Relaxed crystal structures

CS2 (Cmce), relaxed in rev-vdW-DF2:
{"group": "Cmce", "cell": {"a": 6.188, "b": 5.395, "c": 9.159}, "sites": [["C", "4a", 0, 0, 0], ["S", "8f", 0, 0.2003, 0.1231]]}

CO2 (Pa-3), relaxed in rev-vdW-DF2:
{"group": "Pa-3", "cell": {"a": 5.606}, "sites": [["C", "4a", 0, 0, 0], ["O", "8c", 0.1204, 0.1204, 0.1204]]}

CF4 (I-43m), relaxed in rev-vdW-DF2:
{"group": "I-43m", "cell": {"a": 5.305}, "sites": [["C", "2a", 0, 0, 0], ["F", "8c", 0.1454, 0.1454, 0.1454]]}

CF4 (C2/c), relaxed in rev-vdW-DF2:
{"group": "C2/c", "cell": {"a": 8.543, "b": 4.343, "c": 8.437, "beta": 119.87}, "sites": [["C", "4e", 0, 0.182, 0.25], ["F", "8f", 0.0985, 0.3596, 0.2034], ["F", "8f", 0.1095, 0.004, 0.3918]]}

SiCF8 (P-43m), relaxed in rev-vdW-DF2:
{"group": "P-43m", "cell": {"a": 5.448}, "sites": [["C", "1a", 0, 0, 0], ["Si", "1b", 0.5, 0.5, 0.5], ["F", "4e", 0.1417, 0.1417, 0.1417], ["F", "4e", 0.6671, 0.6671, 0.6671]]}

SiCO4 (I-4), relaxed in rev-vdW-DF2:
{"group": "I-4", "cell": {"a": 4.353, "c": 6.579}, "sites": [["C", "2a", 0, 0, 0], ["Si", "2c", 0, 0.5, 0.25], ["O", "8g", 0.1514, 0.2177, 0.1184]]}

Si(CN2)2 (Pn-3m), relaxed in rev-vdW-DF2:
{"group": "Pn-3m", "origin": 1, "cell": {"a": 6.677}, "sites": [["Si", "2a", 0, 0, 0], ["C", "4b", 0.25, 0.25, 0.25], ["N", "8e", 0.1456, 0.1456, 0.1456]]}

Si(CN2)2 (P-4n2), relaxed in rev-vdW-DF2:
{"group": "P-4n2", "cell": {"a": 6.844, "c": 4.954}, "sites": [["Si", "2a", 0, 0, 0], ["C", "4f", 0.3107, 0.1893, 0.25], ["N", "8i", 0.1933, 0.0615, 0.1985]]}

NaOCN (R3m), relaxed in rev-vdW-DF2:
{"group": "R3m", "cell": {"a": 3.593, "c": 15.174}, "sites": [["Na", "3a", 0, 0, 0], ["N", "3a", 0, 0, 0.4178], ["C", "3a", 0, 0, 0.4963], ["O", "3a", 0, 0, 0.5772]]}
